Relaxed surfaces of IrB2H (P2/c)

Miller indices refer to the conventional cell with roughly a = 8.0 Å, b = 4.0 Å, c = 5.5 Å, beta = 96.5°. A slab's termination, or an adsorbate's site, needn't be the most stable one. Unless it was free, the lattice is the bulk crystal's, which may come from another functional.

A (100) slab (8 B, 4 H and 4 Ir atoms), relaxed in r2SCAN:
16
Lattice="4.0147 0 0 0 5.3487 0 0 0 20.472" pbc="T T F"
H 2.615 2.436 7.163
H 1.4 5.11 7.163
B 2.565 2.553 8.362
B 1.45 5.228 8.362
Ir 0.634 1.764 9.037
Ir 3.38 4.439 9.037
B 2.601 1.045 9.414
B 1.414 3.719 9.414
B 1.414 1.639 11.058
B 2.601 4.313 11.058
Ir 3.38 0.919 11.435
Ir 0.634 3.594 11.435
B 1.45 0.13 12.11
B 2.565 2.804 12.11
H 1.4 0.248 13.309
H 2.615 2.922 13.309

A (100) slab with H added as an adsorbate (16 B, 9 H and 8 Ir atoms), relaxed in r2SCAN with the first 16 atoms held:
33
Lattice="4.0147 5.3487 0 -4.0147 5.3487 0 0 0 20.472" pbc="T T F"
H -1.4 2.436 5.913
H -2.615 5.11 5.913
H 1.4 5.11 5.913
H -1.4 7.785 5.913
B -1.45 2.553 7.112
B -2.565 5.228 7.112
B 1.45 5.228 7.112
B -1.45 7.902 7.112
Ir 0.634 1.764 7.787
Ir -0.634 4.439 7.787
Ir 0.634 7.113 7.787
Ir -0.634 9.787 7.787
B -2.601 3.719 8.164
B 1.414 3.719 8.164
B -1.414 6.393 8.164
B 2.601 6.393 8.164
B -1.517 4.267 9.793
B 2.514 4.279 9.841
B -2.672 6.95 9.791
B 1.334 6.964 9.834
Ir 0.56 3.566 10.174
Ir -0.714 6.221 10.191
Ir 3.301 6.237 10.201
Ir 0.479 8.895 10.253
B -1.494 2.776 10.868
B 1.369 5.446 10.868
B -2.656 5.475 10.888
B -1.54 8.098 10.937
H 0.488 8.818 11.824
H -1.33 2.891 12.054
H 1.331 5.533 12.069
H -2.652 5.659 12.073
H -1.77 8.074 12.113

A (100) slab (16 B, 8 H and 8 Ir atoms), relaxed in r2SCAN with the first 16 atoms held:
32
Lattice="4.0147 5.3487 0 -4.0147 5.3487 0 0 0 20.472" pbc="T T F"
H -1.4 2.436 5.913
H -2.615 5.11 5.913
H 1.4 5.11 5.913
H -1.4 7.785 5.913
B -1.45 2.553 7.112
B -2.565 5.228 7.112
B 1.45 5.228 7.112
B -1.45 7.902 7.112
Ir 0.634 1.764 7.787
Ir -0.634 4.439 7.787
Ir 0.634 7.113 7.787
Ir -0.634 9.787 7.787
B -2.601 3.719 8.164
B 1.414 3.719 8.164
B -1.414 6.393 8.164
B 2.601 6.393 8.164
B -1.418 4.312 9.814
B 2.597 4.315 9.811
B -2.6 6.988 9.81
B 1.414 6.989 9.812
Ir -0.632 0.922 10.196
Ir 0.63 3.595 10.195
Ir -0.631 6.269 10.195
Ir 0.629 8.945 10.194
B -1.457 2.801 10.876
B -2.564 5.478 10.872
B 1.451 5.477 10.869
B -1.451 8.15 10.865
H -1.425 2.911 12.076
H -2.599 5.589 12.072
H 1.416 5.585 12.069
H -1.418 8.259 12.065

A (100) slab with S added as an adsorbate (16 B, 8 H, 8 Ir and 1 S atoms), relaxed in r2SCAN with the first 16 atoms held:
33
Lattice="4.0147 5.3487 0 -4.0147 5.3487 0 0 0 20.472" pbc="T T F"
H -1.4 2.436 5.913
H -2.615 5.11 5.913
H 1.4 5.11 5.913
H -1.4 7.785 5.913
B -1.45 2.553 7.112
B -2.565 5.228 7.112
B 1.45 5.228 7.112
B -1.45 7.902 7.112
Ir 0.634 1.764 7.787
Ir -0.634 4.439 7.787
Ir 0.634 7.113 7.787
Ir -0.634 9.787 7.787
B -2.601 3.719 8.164
B 1.414 3.719 8.164
B -1.414 6.393 8.164
B 2.601 6.393 8.164
B 1.544 6.941 9.749
B -1.328 4.242 9.784
B 2.698 4.173 9.779
B -2.473 6.885 9.814
Ir 0.703 3.446 10.216
Ir -0.509 6.189 10.197
Ir 0.741 8.883 10.198
Ir -0.478 0.808 10.26
B 1.588 5.399 10.726
B -1.364 2.736 10.903
B -1.317 8.062 10.907
B -2.474 5.411 10.971
H -0.509 0.708 11.83
H -1.509 2.844 12.084
S 0.576 5.048 12.146
H -1.268 8.219 12.095
H -2.34 5.384 12.152

A (100) slab with S added as an adsorbate (16 B, 8 H, 8 Ir and 1 S atoms), relaxed in r2SCAN with the first 16 atoms held:
33
Lattice="4.0147 5.3487 0 -4.0147 5.3487 0 0 0 20.472" pbc="T T F"
H -1.4 2.436 5.913
H -2.615 5.11 5.913
H 1.4 5.11 5.913
H -1.4 7.785 5.913
B -1.45 2.553 7.112
B -2.565 5.228 7.112
B 1.45 5.228 7.112
B -1.45 7.902 7.112
Ir 0.634 1.764 7.787
Ir -0.634 4.439 7.787
Ir 0.634 7.113 7.787
Ir -0.634 9.787 7.787
B -2.601 3.719 8.164
B 1.414 3.719 8.164
B -1.414 6.393 8.164
B 2.601 6.393 8.164
B -1.374 4.299 9.829
B 2.622 4.26 9.797
B -2.553 6.923 9.798
B 1.459 7.001 9.782
Ir -0.647 0.88 10.213
Ir 0.678 3.526 10.163
Ir -0.56 6.258 10.244
Ir 0.663 8.938 10.195
B -1.417 2.797 10.879
B 1.476 5.422 10.854
B -2.56 5.471 10.899
B -1.424 8.13 10.898
H -1.376 2.926 12.08
H -2.64 5.571 12.094
H -1.377 8.308 12.089
S 0.581 5.747 12.467
H 1.068 6.979 12.755

A (100) slab (16 B, 8 H and 8 Ir atoms), relaxed in HSE06+D4 with the first 16 atoms held:
32
Lattice="4.0147 5.3487 0 -4.0147 5.3487 0 0 0 20.472" pbc="T T F"
H -1.4 2.436 5.913
H -2.615 5.11 5.913
H 1.4 5.11 5.913
H -1.4 7.785 5.913
B -1.45 2.553 7.112
B -2.565 5.228 7.112
B 1.45 5.228 7.112
B -1.45 7.902 7.112
Ir 0.634 1.764 7.787
Ir -0.634 4.439 7.787
Ir 0.634 7.113 7.787
Ir -0.634 9.787 7.787
B -2.601 3.719 8.164
B 1.414 3.719 8.164
B -1.414 6.393 8.164
B 2.601 6.393 8.164
B -1.421 4.298 9.771
B 2.594 4.298 9.771
B -2.594 6.972 9.771
B 1.421 6.972 9.771
Ir -0.625 0.898 10.176
Ir 0.625 3.572 10.176
Ir -0.625 6.247 10.176
Ir 0.625 8.921 10.176
B -1.462 2.783 10.83
B -2.553 5.457 10.83
B 1.462 5.457 10.83
B -1.462 8.131 10.83
H -1.428 2.881 12.03
H -2.587 5.555 12.03
H 1.428 5.555 12.03
H -1.428 8.23 12.03

A (100) slab with H added as an adsorbate (16 B, 9 H and 8 Ir atoms), relaxed in HSE06+D4 with the first 16 atoms held:
33
Lattice="4.0147 5.3487 0 -4.0147 5.3487 0 0 0 20.472" pbc="T T F"
H -1.4 2.436 5.913
H -2.615 5.11 5.913
H 1.4 5.11 5.913
H -1.4 7.785 5.913
B -1.45 2.553 7.112
B -2.565 5.228 7.112
B 1.45 5.228 7.112
B -1.45 7.902 7.112
Ir 0.634 1.764 7.787
Ir -0.634 4.439 7.787
Ir 0.634 7.113 7.787
Ir -0.634 9.787 7.787
B -2.601 3.719 8.164
B 1.414 3.719 8.164
B -1.414 6.393 8.164
B 2.601 6.393 8.164
B -1.511 4.269 9.755
B 2.507 4.275 9.809
B -2.662 6.953 9.763
B 1.346 6.957 9.791
Ir 0.561 3.558 10.171
Ir -0.709 6.213 10.177
Ir 3.31 6.23 10.189
Ir 0.469 8.891 10.202
B -1.505 2.778 10.817
B 1.376 5.442 10.829
B -2.655 5.465 10.841
B -1.543 8.096 10.903
H 0.501 8.819 11.771
H -1.376 2.867 12.009
H 1.333 5.543 12.029
H -2.643 5.626 12.029
H -1.743 8.061 12.083
